Relaxed structures from a DFT study of an adatom of C on free-standing monolayer 2H-WS2

They can include metastable forms and reference structures, such as a clean host or a free molecule. Learned potentials proposed many of the starting structures, and made any amorphous part.

A slab (CS72W36, charge -2), relaxed in HSE06:
109
Lattice="18.9535 0 0 -9.4768 16.4142 0 0 0 19" pbc="T T F"
S 0 1.844 7.069
S 3.153 1.821 7.098
S 6.316 1.821 7.102
S 9.476 1.821 7.102
S 12.639 1.821 7.099
S 15.791 1.844 7.07
S -1.581 4.556 7.106
S 1.575 4.564 7.1
S 4.735 4.56 7.102
S 7.896 4.559 7.103
S 11.057 4.56 7.102
S 14.216 4.564 7.101
S -3.159 7.298 7.108
S -0.003 7.298 7.107
S 3.155 7.297 7.107
S 6.315 7.297 7.102
S 9.477 7.297 7.102
S 12.637 7.297 7.107
S -4.736 10.031 7.107
S -1.581 10.031 7.112
S 1.575 10.031 7.108
S 4.732 10.031 7.1
S 7.896 10.036 7.098
S 11.06 10.031 7.1
S -6.322 12.768 7.105
S -3.158 12.764 7.107
S -0.003 12.764 7.108
S 3.161 12.768 7.106
S 6.299 12.754 7.07
S 9.492 12.755 7.07
S -7.879 15.493 7.068
S -4.737 15.497 7.1
S -1.581 15.499 7.107
S 1.576 15.497 7.1
S 4.719 15.494 7.07
S 7.895 15.502 7.108
W 0.03 0.016 8.615
W 15.764 0.018 8.618
W 1.566 2.736 8.65
W 17.372 2.713 8.645
W 9.482 10.953 8.65
W 7.895 13.644 8.617
W 4.757 13.689 8.646
W 11.036 13.69 8.645
W -6.325 16.404 8.649
W 4.735 2.734 8.656
W 7.896 2.734 8.659
W 11.057 2.734 8.657
W 14.226 2.736 8.651
W -3.16 5.473 8.662
W -0.001 5.473 8.661
W 3.155 5.47 8.661
W 6.315 5.472 8.659
W 9.477 5.472 8.659
W 12.637 5.47 8.661
W -4.737 8.208 8.666
W -1.581 8.207 8.668
W 1.576 8.208 8.666
W 4.736 8.21 8.661
W 7.896 8.21 8.656
W 11.055 8.21 8.661
W -6.317 10.942 8.661
W -3.161 10.943 8.668
W -0.001 10.943 8.668
W 3.156 10.942 8.662
W 6.31 10.953 8.65
W -4.738 13.677 8.661
W -1.581 13.675 8.666
W 1.577 13.677 8.662
W -3.162 16.412 8.661
W 0.001 16.412 8.661
W 3.163 16.403 8.651
S -0.003 1.799 10.213
S 3.148 1.818 10.205
S 6.313 1.823 10.216
S 9.479 1.823 10.216
S 12.644 1.818 10.206
S 15.795 1.8 10.215
S -1.581 4.538 10.208
S 1.574 4.552 10.217
S 4.735 4.556 10.216
S 7.896 4.559 10.215
S 11.057 4.557 10.216
S 14.218 4.553 10.218
S -3.16 7.292 10.225
S -0.002 7.292 10.225
S 3.159 7.294 10.219
S 6.318 7.298 10.216
S 9.474 7.298 10.216
S 12.633 7.295 10.219
S -4.742 10.033 10.225
S -1.581 10.031 10.225
S 1.58 10.033 10.225
S 4.741 10.038 10.217
S 7.896 10.042 10.206
S 11.051 10.038 10.217
S -6.338 12.777 10.207
S -3.163 12.767 10.225
S 0.001 12.767 10.225
S 3.176 12.777 10.208
S 6.336 12.779 10.215
S 9.456 12.78 10.213
S -7.92 15.513 10.213
S -4.748 15.502 10.217
S -1.581 15.503 10.219
S 1.586 15.502 10.218
S 4.759 15.513 10.214
S 7.895 15.502 10.362
C 7.897 15.504 11.932

A slab (CS72W36), relaxed in r2SCAN+rVV10:
109
Lattice="19.0199 0 0 -9.5099 16.4717 0 0 0 19" pbc="T T F"
S 9.507 1.829 7.446
S 12.674 1.83 7.43
S 15.835 1.823 7.402
S 0.04 1.853 7.417
S -1.567 4.597 7.441
S 11.095 4.577 7.442
S 14.27 4.581 7.438
S 9.512 7.321 7.446
S 12.683 7.323 7.446
S 4.753 10.063 7.446
S 7.927 10.065 7.442
S 11.099 10.067 7.446
S -0.005 12.808 7.449
S 3.163 12.805 7.439
S 6.337 12.806 7.43
S 9.518 12.812 7.438
S 4.743 15.549 7.421
S 7.912 15.547 7.402
S -7.897 15.561 7.441
S 1.577 15.553 7.439
S 3.135 1.846 7.54
S 6.337 1.826 7.464
S 1.582 4.536 7.54
S 4.742 4.568 7.474
S 7.921 4.576 7.452
S -3.167 7.321 7.453
S 0.003 7.317 7.467
S 3.166 7.319 7.465
S 6.339 7.317 7.452
S -4.754 10.066 7.453
S -1.587 10.064 7.455
S 1.581 10.062 7.454
S -6.337 12.813 7.453
S -3.172 12.81 7.455
S -4.756 15.56 7.467
S -1.59 15.554 7.454
W 9.511 -0.002 9.009
W 19.004 0.006 8.958
W 4.775 2.739 9.041
W 7.931 2.745 9.016
W 11.098 2.744 9.002
W 14.267 2.741 8.986
W 17.432 2.728 8.958
W -3.164 5.483 9.007
W -0.011 5.499 9.046
W 3.175 5.51 9.041
W 6.342 5.491 9.021
W 9.513 5.491 9.009
W 12.683 5.489 9.003
W -4.754 8.234 9.014
W -1.587 8.237 9.021
W 1.584 8.241 9.027
W 4.758 8.24 9.016
W 7.927 8.237 9.009
W 11.097 8.236 9.009
W -6.341 10.982 9.014
W -3.171 10.98 9.017
W -0.002 10.981 9.016
W 3.17 10.982 9.009
W 6.341 10.984 9.002
W 9.511 10.984 9.004
W -7.928 13.735 9.008
W -4.755 13.723 9.021
W -1.585 13.724 9.016
W 1.584 13.725 9.005
W 4.753 13.725 8.993
W 7.922 13.729 8.986
W -6.337 16.457 9.045
W -3.165 16.467 9.026
W 3.169 16.47 8.993
W 6.334 16.468 8.971
W 1.538 2.718 9.163
C -0.182 1.725 10.154
S 15.865 1.822 10.539
S 4.761 15.559 10.549
S 7.925 15.573 10.539
S 3.251 1.794 10.618
S 6.368 1.823 10.593
S 9.522 1.829 10.572
S 12.69 1.826 10.557
S -1.588 4.528 10.572
S 4.767 4.582 10.599
S 7.934 4.578 10.577
S 11.101 4.573 10.567
S 14.267 4.563 10.561
S 1.594 4.663 10.619
S -3.172 7.309 10.577
S -0.01 7.338 10.596
S 3.178 7.347 10.593
S 6.347 7.327 10.577
S 9.513 7.322 10.571
S 12.68 7.316 10.571
S -4.758 10.064 10.578
S -1.587 10.068 10.581
S 1.587 10.077 10.581
S 4.761 10.076 10.572
S 7.926 10.072 10.567
S 11.091 10.068 10.571
S -6.35 12.814 10.577
S -3.168 12.807 10.581
S 0.004 12.813 10.575
S 3.174 12.817 10.565
S 6.342 12.821 10.558
S 9.501 12.819 10.561
S -4.745 15.539 10.596
S -7.967 15.577 10.572
S -1.574 15.552 10.58
S 1.592 15.557 10.565
S 0.529 2.136 11.598

A slab (CS72W36), relaxed in HSE06:
109
Lattice="18.9535 0 0 -9.4768 16.4142 0 0 0 19" pbc="T T F"
S 0.043 1.848 7.433
S 12.63 1.823 7.437
S 15.78 1.816 7.412
S 11.056 4.561 7.448
S 14.22 4.565 7.445
S 7.899 10.029 7.448
S 3.151 12.76 7.444
S 6.315 12.761 7.437
S 9.484 12.767 7.445
S 1.571 15.498 7.444
S 4.725 15.494 7.428
S 7.884 15.493 7.412
S 3.123 1.839 7.547
S 6.314 1.82 7.471
S 9.473 1.823 7.451
S 1.575 4.52 7.548
S -1.561 4.579 7.452
S 4.725 4.551 7.481
S 7.893 4.559 7.458
S -3.156 7.295 7.461
S 0.001 7.291 7.474
S 3.154 7.293 7.471
S 6.316 7.291 7.458
S 9.478 7.295 7.452
S 12.639 7.297 7.453
S -4.739 10.03 7.46
S -1.582 10.028 7.462
S 1.575 10.026 7.46
S 4.736 10.028 7.452
S 11.06 10.032 7.453
S -6.317 12.769 7.461
S -3.162 12.765 7.462
S -0.006 12.762 7.455
S -7.871 15.508 7.452
S -4.741 15.505 7.474
S -1.585 15.5 7.46
W 18.937 0.006 8.966
W 4.757 2.73 9.044
W 7.903 2.735 9.017
W 11.059 2.734 9.003
W 14.215 2.731 8.989
W 17.371 2.717 8.966
W -3.154 5.463 9.012
W -0.011 5.481 9.05
W 3.163 5.489 9.044
W 6.319 5.471 9.023
W 9.479 5.472 9.01
W 12.638 5.47 9.006
W -4.738 8.205 9.016
W -1.583 8.208 9.024
W 1.578 8.213 9.029
W 4.741 8.212 9.018
W 7.899 8.208 9.01
W 11.057 8.207 9.011
W -6.319 10.944 9.016
W -3.161 10.941 9.019
W -0.002 10.943 9.018
W 3.158 10.944 9.01
W 6.318 10.945 9.003
W 9.477 10.945 9.006
W -7.902 13.686 9.012
W -4.739 13.675 9.024
W -1.58 13.676 9.017
W 1.578 13.677 9.006
W 4.736 13.677 8.994
W 7.894 13.68 8.989
W -6.314 16.399 9.05
W -3.155 16.409 9.028
W 0.001 16.412 9.01
W 3.157 16.412 8.994
W 6.31 16.409 8.975
W 1.536 2.71 9.166
C -0.181 1.719 10.163
S 15.805 1.813 10.539
S 4.742 15.504 10.546
S 7.894 15.516 10.539
S 3.242 1.785 10.618
S 6.345 1.817 10.59
S 9.488 1.822 10.568
S 12.643 1.819 10.554
S -1.584 4.513 10.573
S 14.215 4.546 10.559
S 1.588 4.65 10.618
S 4.751 4.566 10.597
S 7.906 4.561 10.574
S 11.061 4.556 10.564
S -3.162 7.284 10.576
S -0.01 7.314 10.594
S 3.167 7.321 10.59
S 6.324 7.301 10.574
S 9.479 7.296 10.568
S 12.634 7.29 10.569
S -4.742 10.028 10.576
S -1.582 10.034 10.579
S 1.581 10.042 10.577
S 4.743 10.041 10.568
S 7.897 10.036 10.564
S 11.051 10.032 10.569
S -6.329 12.768 10.576
S -3.157 12.762 10.579
S 0.003 12.768 10.572
S 3.162 12.772 10.562
S 6.318 12.775 10.555
S 9.466 12.773 10.559
S -7.939 15.521 10.573
S -4.727 15.484 10.594
S -1.569 15.497 10.577
S 1.586 15.502 10.562
S 0.548 2.141 11.588

A slab (CS72W36, charge +2), relaxed in HSE06:
109
Lattice="18.9535 0 0 -9.4768 16.4142 0 0 0 19" pbc="T T F"
S 9.474 12.738 7.541
S 7.889 4.539 7.639
S 11.06 4.539 7.639
S -3.157 7.285 7.619
S -0.003 7.292 7.625
S 3.152 7.284 7.619
S 6.311 7.262 7.605
S 9.474 7.261 7.596
S 12.638 7.262 7.605
S -4.731 10.016 7.578
S -1.578 10.033 7.594
S 1.573 10.033 7.594
S 4.726 10.016 7.578
S 7.888 9.997 7.562
S 11.061 9.997 7.562
S -6.292 12.744 7.564
S 6.287 12.744 7.563
S -3.15 12.773 7.595
S -0.003 12.781 7.604
S 3.145 12.773 7.595
S -7.82 15.484 7.557
S -4.721 15.517 7.631
S -1.581 15.519 7.636
S 1.576 15.519 7.636
S 4.716 15.517 7.631
S 7.815 15.484 7.557
S 6.295 1.831 7.675
S 9.474 1.827 7.653
S 12.654 1.831 7.674
S -0.003 1.897 7.665
S -1.564 4.531 7.728
S 1.559 4.531 7.728
S 4.721 4.528 7.668
S 14.227 4.528 7.668
S 3.101 1.857 7.756
S 15.848 1.857 7.755
W 7.896 8.193 9.145
W 11.052 8.193 9.145
W -3.164 10.943 9.146
W 3.159 10.943 9.146
W 6.314 10.925 9.124
W 9.474 10.919 9.108
W 12.634 10.925 9.124
W 7.885 13.64 9.106
W 11.063 13.64 9.106
W 9.474 16.291 9.069
W 9.474 0 9.204
W 7.894 2.733 9.216
W 11.054 2.733 9.216
W -3.179 5.504 9.218
W -0.003 5.53 9.242
W 3.174 5.504 9.218
W 6.314 5.463 9.198
W 9.474 5.462 9.185
W 12.634 5.463 9.198
W -1.583 8.226 9.171
W 1.578 8.226 9.171
W 4.742 8.21 9.156
W 14.206 8.21 9.156
W -0.003 10.952 9.155
W -4.738 13.665 9.154
W -1.581 13.679 9.172
W 1.576 13.679 9.172
W 4.733 13.665 9.154
W -6.305 16.386 9.205
W -3.159 16.409 9.211
W 3.154 16.409 9.211
W 6.3 16.386 9.205
W 4.728 2.73 9.26
W 14.221 2.73 9.26
W -1.508 2.761 9.376
W 1.503 2.761 9.377
C -0.003 1.352 10.289
S 6.324 7.311 10.724
S 9.474 7.304 10.718
S 12.625 7.311 10.724
S -3.178 7.354 10.741
S 3.173 7.354 10.741
S -4.752 10.038 10.702
S 4.747 10.038 10.702
S 7.901 10.026 10.684
S 11.047 10.026 10.684
S -1.587 10.055 10.717
S 1.582 10.055 10.717
S -6.331 12.737 10.688
S 6.326 12.737 10.687
S 9.474 12.732 10.661
S -3.167 12.753 10.717
S -0.003 12.762 10.727
S 3.162 12.753 10.717
S -7.907 15.42 10.691
S 7.902 15.42 10.691
S 3.165 1.772 10.82
S 6.33 1.81 10.787
S 9.474 1.818 10.773
S 12.618 1.81 10.787
S 15.784 1.772 10.82
S 4.747 4.585 10.789
S 7.9 4.568 10.761
S 11.048 4.568 10.761
S 14.202 4.585 10.789
S -1.627 4.723 10.814
S 1.622 4.723 10.814
S -0.003 7.374 10.761
S -4.733 15.457 10.751
S -1.577 15.483 10.757
S 1.572 15.483 10.757
S 4.728 15.457 10.751
S -0.003 2.435 11.459

A slab (CS72W36, charge +1, net moment 1 μB), relaxed in HSE06:
109
Lattice="18.9535 0 0 -9.4768 16.4142 0 0 0 19" pbc="T T F"
S 4.724 10.023 7.64
S 7.897 10.011 7.633
S 11.068 10.012 7.646
S 6.287 12.749 7.645
S 9.484 12.753 7.648
S 6.306 1.824 7.722
S 9.483 1.822 7.707
S 12.665 1.828 7.738
S 4.739 4.541 7.707
S 7.903 4.543 7.685
S 11.072 4.541 7.696
S 14.237 4.528 7.738
S -3.152 7.275 7.699
S -0.008 7.282 7.708
S 3.154 7.295 7.672
S 6.32 7.276 7.655
S 9.487 7.271 7.656
S 12.648 7.269 7.676
S -4.732 10.023 7.665
S -1.585 10.031 7.676
S 1.566 10.032 7.664
S -6.306 12.764 7.671
S -3.166 12.78 7.683
S -0.011 12.778 7.679
S 3.143 12.775 7.667
S -7.877 15.508 7.708
S -4.762 15.529 7.73
S -1.592 15.515 7.704
S 1.576 15.516 7.703
S 4.726 15.518 7.718
S 7.835 15.486 7.704
S 3.125 1.849 7.789
S 15.863 1.839 7.843
S -1.558 4.507 7.812
S 1.577 4.562 7.771
S 0.026 1.851 7.915
W 6.329 5.473 9.24
W 9.483 5.465 9.237
W 1.581 8.223 9.238
W 4.746 8.213 9.21
W 7.902 8.197 9.203
W 11.059 8.196 9.215
W 14.212 8.208 9.235
W -3.164 10.946 9.232
W -0.006 10.949 9.23
W 3.154 10.941 9.214
W 6.31 10.92 9.194
W 9.477 10.92 9.195
W 12.635 10.931 9.217
W 7.872 13.618 9.211
W 11.06 13.649 9.23
W -1.587 13.681 9.248
W 1.571 13.677 9.242
W 4.724 13.661 9.235
W 3.145 0.003 9.316
W 6.314 0.003 9.278
W 9.471 0 9.264
W 4.749 2.743 9.3
W 7.902 2.736 9.263
W 11.059 2.732 9.272
W 14.22 2.731 9.333
W -3.169 5.489 9.298
W 0.005 5.513 9.32
W 3.189 5.509 9.265
W 12.638 5.465 9.261
W -1.583 8.221 9.252
W -4.744 13.675 9.251
W 9.439 16.287 9.291
W 3.148 16.409 9.281
W 6.291 16.376 9.315
W 1.625 2.823 9.413
W -1.554 2.764 9.479
C -0.42 1.106 10.79
S 6.341 1.826 10.84
S 9.475 1.823 10.825
S 4.772 4.591 10.828
S 7.908 4.571 10.805
S 11.049 4.567 10.815
S -3.173 7.34 10.82
S 3.186 7.349 10.796
S 6.33 7.311 10.775
S 9.476 7.3 10.776
S 12.627 7.307 10.795
S 0.004 7.363 10.831
S -4.747 10.034 10.786
S 1.583 10.049 10.786
S 4.741 10.03 10.766
S 7.896 10.017 10.754
S 11.049 10.019 10.766
S -1.585 10.051 10.796
S -6.323 12.736 10.792
S 3.15 12.747 10.789
S 6.301 12.711 10.772
S 9.469 12.717 10.767
S -3.164 12.759 10.802
S -0.005 12.762 10.799
S 7.818 15.339 10.835
S -7.897 15.425 10.835
S -4.733 15.481 10.838
S -1.58 15.492 10.823
S 1.563 15.485 10.822
S 4.7 15.453 10.838
S 3.21 1.823 10.898
S 12.612 1.813 10.853
S 15.751 1.788 10.929
S 14.195 4.583 10.858
S -1.625 4.694 10.912
S 1.655 4.73 10.885
S 0.168 2.491 11.367

A slab (CS72W36, charge +1, net moment 1 μB), relaxed in HSE06:
109
Lattice="18.9535 0 0 -9.4768 16.4142 0 0 0 19" pbc="T T F"
S 0.004 1.928 7.789
S 7.773 15.43 7.757
S -7.807 15.452 7.789
S 3.171 1.828 7.926
S 6.322 1.82 7.945
S 12.621 1.827 7.938
S 15.776 1.851 7.904
S -1.586 4.558 7.939
S 1.585 4.56 7.938
S 4.739 4.564 7.945
S 11.053 4.562 7.949
S 14.21 4.574 7.942
S 9.477 7.292 7.949
S 7.893 10.018 7.939
S 11.066 10.021 7.944
S 6.318 12.745 7.92
S 9.493 12.739 7.907
S -6.322 12.763 7.943
S 3.159 12.767 7.95
S -4.737 15.506 7.941
S 4.72 15.513 7.92
S 9.472 1.821 7.951
S 7.896 4.558 7.95
S -3.158 7.295 7.959
S -0.002 7.291 7.958
S 3.156 7.293 7.956
S 6.314 7.293 7.951
S 12.638 7.298 7.953
S -4.738 10.032 7.96
S -1.581 10.03 7.963
S 1.578 10.029 7.959
S 4.735 10.025 7.951
S -3.163 12.767 7.96
S -0.002 12.766 7.96
S -1.583 15.501 7.957
S 1.573 15.502 7.951
W 9.449 16.397 9.043
W 15.807 0.037 9.436
W 7.934 13.671 9.438
W 3.131 0.004 9.475
W 6.309 0.002 9.51
W 9.475 0.001 9.514
W 12.637 0.005 9.499
W 1.574 2.71 9.472
W 4.741 2.737 9.497
W 7.895 2.735 9.509
W 11.052 2.737 9.506
W 14.206 2.742 9.488
W 17.377 2.703 9.47
W 0 5.452 9.502
W 3.157 5.463 9.508
W 6.316 5.47 9.509
W 9.475 5.471 9.509
W 12.633 5.473 9.509
W 15.796 5.463 9.509
W -4.74 8.206 9.517
W -1.58 8.202 9.518
W 1.579 8.202 9.516
W 4.738 8.205 9.513
W 7.897 8.203 9.506
W 11.056 8.205 9.509
W -3.163 10.945 9.519
W 0 10.943 9.519
W 3.163 10.944 9.511
W 6.323 10.942 9.499
W 9.479 10.933 9.49
W 12.629 10.948 9.511
W -4.754 13.687 9.505
W -1.584 13.68 9.518
W 1.583 13.681 9.512
W 4.758 13.689 9.487
W 11.032 13.702 9.476
S 3.157 1.823 11.038
S 15.787 1.825 11.028
S 6.354 12.793 11.031
S 9.474 12.761 11.03
S 4.78 15.521 11.031
C 0.083 0.036 11.07
S 6.312 1.826 11.066
S 9.475 1.826 11.069
S 12.637 1.826 11.058
S -1.573 4.517 11.053
S 1.573 4.524 11.052
S 4.737 4.553 11.065
S 7.895 4.558 11.068
S 11.054 4.559 11.067
S 14.213 4.554 11.062
S -3.158 7.285 11.073
S 0 7.276 11.069
S 3.158 7.287 11.071
S 6.319 7.293 11.069
S 9.475 7.294 11.068
S 12.633 7.293 11.072
S -4.746 10.036 11.074
S -1.581 10.029 11.077
S 1.584 10.031 11.073
S 4.746 10.036 11.067
S 7.9 10.032 11.058
S 11.05 10.032 11.064
S -6.35 12.793 11.056
S -3.173 12.775 11.071
S 0.003 12.77 11.074
S 3.181 12.779 11.059
S -4.772 15.514 11.054
S -1.587 15.506 11.072
S 1.588 15.506 11.067
S 7.976 15.547 11.06
S 0.011 1.813 11.223
S -7.891 15.511 11.243

A slab (CS72W36, net moment 2 μB), relaxed in HSE06:
109
Lattice="18.9535 0 0 -9.4768 16.4142 0 0 0 19" pbc="T T F"
S -0.002 1.822 7.279
S 3.154 1.823 7.322
S 6.314 1.824 7.335
S 9.474 1.823 7.338
S 12.634 1.824 7.335
S 15.794 1.824 7.322
S -1.582 4.556 7.322
S 1.577 4.556 7.323
S 4.736 4.558 7.332
S 7.895 4.558 7.339
S 11.053 4.558 7.338
S 14.212 4.558 7.332
S -3.162 7.292 7.336
S -0.003 7.294 7.332
S 3.157 7.292 7.336
S 6.316 7.294 7.339
S 9.474 7.294 7.34
S 12.633 7.294 7.339
S -4.742 10.029 7.338
S -1.583 10.029 7.337
S 1.577 10.029 7.337
S 4.737 10.029 7.338
S 7.895 10.029 7.338
S 11.054 10.029 7.338
S -6.322 12.765 7.335
S -3.162 12.765 7.337
S -0.003 12.765 7.337
S 3.157 12.765 7.337
S 6.317 12.765 7.335
S 9.474 12.764 7.332
S -7.902 15.502 7.322
S -4.741 15.501 7.331
S -1.582 15.501 7.337
S 1.577 15.501 7.337
S 4.736 15.501 7.331
S 7.897 15.502 7.321
W -0.003 0.025 8.868
W 3.151 0.001 8.883
W 6.312 -0.001 8.892
W 9.474 -0.001 8.895
W 12.636 -0.001 8.892
W 15.797 0.001 8.883
W -1.56 2.721 8.868
W 1.554 2.721 8.868
W 4.729 2.736 8.888
W 7.893 2.734 8.896
W 11.056 2.734 8.896
W 14.22 2.736 8.888
W -0.003 5.464 8.884
W 3.154 5.463 8.889
W 6.313 5.469 8.895
W 9.474 5.47 8.897
W 12.635 5.469 8.895
W 15.794 5.463 8.888
W -1.581 8.202 8.893
W 1.576 8.202 8.893
W 4.735 8.204 8.896
W 7.895 8.206 8.897
W 11.054 8.206 8.897
W 14.214 8.204 8.896
W -3.162 10.941 8.895
W -0.003 10.94 8.895
W 3.157 10.941 8.895
W 6.316 10.943 8.896
W 9.474 10.943 8.895
W 12.632 10.943 8.896
W -4.743 13.679 8.892
W -1.583 13.677 8.895
W 1.578 13.677 8.895
W 4.738 13.679 8.892
W 7.9 13.683 8.888
W 11.049 13.682 8.888
C -0.003 1.822 10.092
S 3.133 1.822 10.439
S 6.307 1.823 10.45
S 12.642 1.823 10.45
S 15.816 1.822 10.439
S -1.57 4.537 10.439
S 1.565 4.537 10.44
S -0.003 7.285 10.448
S -6.326 12.772 10.45
S 6.321 12.772 10.45
S 9.474 12.772 10.45
S -7.912 15.521 10.439
S -4.749 15.505 10.448
S 4.744 15.505 10.447
S 7.907 15.521 10.439
S 9.474 1.822 10.453
S 4.73 4.555 10.45
S 7.893 4.557 10.454
S 11.056 4.557 10.454
S 14.218 4.555 10.45
S -3.158 7.286 10.45
S 3.153 7.286 10.45
S 6.314 7.292 10.454
S 9.474 7.294 10.456
S 12.635 7.292 10.454
S -4.741 10.029 10.454
S -1.582 10.026 10.452
S 1.577 10.026 10.452
S 4.736 10.029 10.454
S 7.895 10.032 10.454
S 11.053 10.032 10.454
S -3.164 12.767 10.452
S -0.003 12.765 10.453
S 3.159 12.767 10.452
S -1.585 15.502 10.452
S 1.58 15.502 10.452
S -0.002 1.825 11.721

A slab (CS72W36, charge -1, net moment 1 μB), relaxed in HSE06:
109
Lattice="18.9535 0 0 -9.4768 16.4142 0 0 0 19" pbc="T T F"
S 0.006 1.827 7.248
S 3.154 1.822 7.33
S 12.629 1.819 7.348
S 15.782 1.814 7.314
S -1.58 4.571 7.31
S 1.576 4.555 7.331
S 4.732 4.555 7.35
S 14.211 4.557 7.34
S -3.162 7.295 7.346
S -0.002 7.298 7.343
S -6.319 12.763 7.346
S 6.311 12.763 7.348
S 9.472 12.763 7.341
S -7.888 15.496 7.31
S -4.736 15.498 7.343
S 4.728 15.495 7.341
S 7.883 15.495 7.314
S 6.313 1.82 7.352
S 9.472 1.82 7.358
S 7.892 4.556 7.358
S 11.051 4.555 7.356
S 3.154 7.292 7.352
S 6.312 7.292 7.358
S 9.472 7.292 7.359
S 12.632 7.293 7.354
S -4.742 10.029 7.355
S -1.582 10.03 7.354
S 1.576 10.03 7.357
S 4.733 10.027 7.358
S 7.892 10.028 7.356
S 11.053 10.028 7.354
S -3.16 12.763 7.354
S -0.004 12.764 7.358
S 3.153 12.762 7.356
S -1.582 15.499 7.357
S 1.573 15.498 7.356
W 0.005 0.036 8.84
W -1.546 2.721 8.839
W 15.796 0 8.881
W 1.534 2.709 8.876
W 4.723 2.728 8.9
W 7.89 2.731 8.915
W 11.056 2.731 8.912
W 14.223 2.73 8.891
W -3.153 5.459 8.89
W -0.008 5.462 8.886
W 3.145 5.461 8.9
W 6.309 5.466 8.913
W 9.473 5.467 8.915
W 12.636 5.466 8.907
W -1.582 8.202 8.905
W 1.574 8.202 8.909
W 4.731 8.202 8.915
W 7.892 8.205 8.915
W 11.053 8.205 8.913
W 14.215 8.202 8.91
W -3.163 10.94 8.912
W -0.004 10.939 8.915
W 3.155 10.94 8.915
W 6.314 10.944 8.912
W 9.473 10.945 8.907
W 12.631 10.944 8.91
W -7.904 13.689 8.89
W -4.744 13.678 8.905
W -1.584 13.676 8.915
W 1.576 13.676 8.915
W 4.736 13.679 8.907
W 7.897 13.687 8.891
W -6.33 16.411 8.886
W -3.166 16.412 8.909
W -0.004 16.411 8.915
W 3.158 16.411 8.907
C -0.039 1.802 10.063
S 3.115 1.817 10.445
S 15.843 1.829 10.43
S -1.564 4.507 10.433
S 1.552 4.524 10.445
S -7.934 15.541 10.434
S 7.926 15.541 10.43
S 6.299 1.821 10.467
S 9.474 1.821 10.471
S 12.65 1.823 10.462
S 4.719 4.548 10.462
S 14.227 4.548 10.453
S 7.889 4.555 10.472
S 11.059 4.555 10.469
S -3.155 7.276 10.46
S -0.007 7.276 10.458
S 3.147 7.28 10.467
S 6.311 7.29 10.472
S 9.474 7.293 10.472
S 12.637 7.289 10.467
S -4.743 10.028 10.468
S -1.584 10.022 10.469
S 1.575 10.024 10.471
S 4.736 10.029 10.472
S 7.895 10.034 10.469
S 11.052 10.034 10.467
S -6.332 12.779 10.46
S -3.168 12.766 10.469
S -0.004 12.764 10.473
S 3.16 12.767 10.471
S 6.325 12.779 10.462
S 9.473 12.782 10.454
S -4.758 15.506 10.458
S -1.588 15.501 10.471
S 1.581 15.502 10.471
S 4.751 15.509 10.456
S 0.049 1.854 11.752

A slab (CS72W36, charge -2), relaxed in HSE06:
109
Lattice="18.9535 0 0 -9.4768 16.4142 0 0 0 19" pbc="T T F"
S 3.154 1.844 7.599
S 6.329 1.839 7.61
S 9.483 1.837 7.642
S 1.595 4.632 7.613
S 4.748 4.6 7.642
S -4.713 15.481 7.613
S -1.57 15.49 7.625
S -0.023 1.802 7.709
S 12.645 1.832 7.684
S 7.909 4.592 7.66
S 11.068 4.581 7.686
S 14.235 4.557 7.72
S -3.152 7.26 7.719
S -0.006 7.296 7.684
S 3.168 7.324 7.68
S 6.33 7.335 7.694
S 9.481 7.328 7.712
S 12.636 7.304 7.719
S -4.747 10.014 7.707
S -1.584 10.013 7.687
S 1.583 10.031 7.685
S 4.752 10.054 7.718
S 11.035 10.057 7.743
S -3.16 12.741 7.656
S 0.001 12.748 7.659
S -6.341 12.75 7.706
S 3.172 12.763 7.706
S -7.875 15.461 7.674
S 1.571 15.49 7.65
S 4.725 15.481 7.707
S 15.8 1.8 7.76
S -1.571 4.48 7.756
S 7.905 10.073 7.755
S 6.345 12.799 7.787
S 9.424 12.812 7.806
S 7.91 15.527 7.917
W 1.555 2.831 9.111
W 3.204 0 9.16
W 6.331 0.007 9.168
W 9.464 0.002 9.193
W 7.893 2.744 9.191
W 11.044 2.741 9.223
W 4.745 2.75 9.159
W 0.047 5.471 9.232
W 3.16 5.486 9.214
W 6.322 5.487 9.22
W 9.479 5.482 9.241
W 1.575 8.211 9.242
W -3.155 10.938 9.241
W -0.005 10.938 9.235
W -4.719 13.679 9.211
W -1.582 13.674 9.202
W 1.559 13.675 9.226
W 3.116 16.407 9.229
W 0.134 0.033 9.321
W 14.199 2.737 9.275
W -3.145 5.445 9.288
W 12.64 5.471 9.265
W -4.727 8.197 9.272
W -1.575 8.198 9.257
W 4.737 8.217 9.257
W 7.898 8.223 9.278
W 11.057 8.218 9.281
W -6.309 10.94 9.276
W 3.145 10.94 9.261
W 6.304 10.951 9.31
W 9.475 10.969 9.328
W -7.879 13.689 9.297
W 4.712 13.68 9.298
W 6.204 16.411 9.336
W 17.389 2.615 9.355
W 7.848 13.695 9.428
S 6.302 1.828 10.73
S 3.12 1.866 10.682
S -4.707 15.527 10.736
S -1.592 15.511 10.744
S 9.451 1.822 10.757
S 12.589 1.819 10.797
S -1.523 4.52 10.829
S 1.581 4.523 10.789
S 4.74 4.545 10.75
S 7.889 4.55 10.772
S 11.044 4.551 10.799
S 14.211 4.557 10.835
S -3.14 7.282 10.829
S 0.011 7.282 10.803
S 3.151 7.285 10.799
S 6.31 7.284 10.809
S 9.475 7.288 10.824
S 12.642 7.291 10.828
S -4.717 10.029 10.821
S -1.576 10.033 10.802
S 1.561 10.025 10.806
S 4.708 10.018 10.834
S -6.268 12.777 10.816
S -3.148 12.779 10.778
S -0.021 12.771 10.779
S 3.107 12.762 10.818
S -7.738 15.52 10.794
S 1.529 15.504 10.774
S 4.603 15.505 10.85
S 15.722 1.814 10.888
S 7.89 10.028 10.863
S 11.075 10.035 10.853
S 6.242 12.729 10.909
S 9.505 12.797 10.904
S -0.222 1.457 11.173
S 7.422 15.386 11.24
C 8.87 16.216 11.401
